Relaxed crystal structures

Rb2CuTaS4 (Fddd), relaxed in r2SCAN:
{"group": "Fddd", "origin": 2, "cell": {"a": 5.576, "b": 13.634, "c": 24.049}, "sites": [["Rb", "16g", 0.125, 0.125, 0.4472], ["Cu", "8a", 0.125, 0.125, 0.125], ["Ta", "8b", 0.125, 0.125, 0.625], ["S", "32h", 0.1175, 0.2787, 0.9286]]}

Ba2CuO2I (P21/m), relaxed in r2SCAN:
{"group": "P2_1/m", "cell": {"a": 11.069, "b": 4.405, "c": 14.074, "beta": 91.88}, "sites": [["Ba", "2e", 0.081, 0.25, 0.4052], ["Ba", "2e", 0.2014, 0.25, 0.8934], ["Ba", "2e", 0.5929, 0.25, 0.3205], ["Ba", "2e", 0.6659, 0.25, 0.8581], ["Cu", "2e", 0.1663, 0.25, 0.6534], ["Cu", "2e", 0.5693, 0.25, 0.0927], ["O", "2e", 0.0319, 0.25, 0.5806], ["O", "2e", 0.3005, 0.25, 0.7282], ["O", "2e", 0.4463, 0.25, 0.1727], ["O", "2e", 0.7114, 0.25, 0.035], ["I", "2e", 0.0663, 0.25, 0.1433], ["I", "2e", 0.651, 0.25, 0.5888]]}

Ba2CuO2Br (R-3m), relaxed in r2SCAN:
{"group": "R-3m", "cell": {"a": 4.306, "c": 29.29}, "sites": [["Ba", "6c", 0, 0, 0.2488], ["Cu", "3a", 0, 0, 0], ["O", "6c", 0, 0, 0.0611], ["Br", "3b", 0, 0, 0.5]]}

Ba2CuO2Cl (R-3m), relaxed in r2SCAN:
{"group": "R-3m", "cell": {"a": 4.282, "c": 28.382}, "sites": [["Ba", "6c", 0, 0, 0.2456], ["Cu", "3a", 0, 0, 0], ["O", "6c", 0, 0, 0.063], ["Cl", "3b", 0, 0, 0.5]]}

Sr2CuO2Cl (R-3m), relaxed in r2SCAN:
{"group": "R-3m", "cell": {"a": 4.012, "c": 27.456}, "sites": [["Sr", "6c", 0, 0, 0.2441], ["Cu", "3a", 0, 0, 0], ["O", "6c", 0, 0, 0.0653], ["Cl", "3b", 0, 0, 0.5]]}
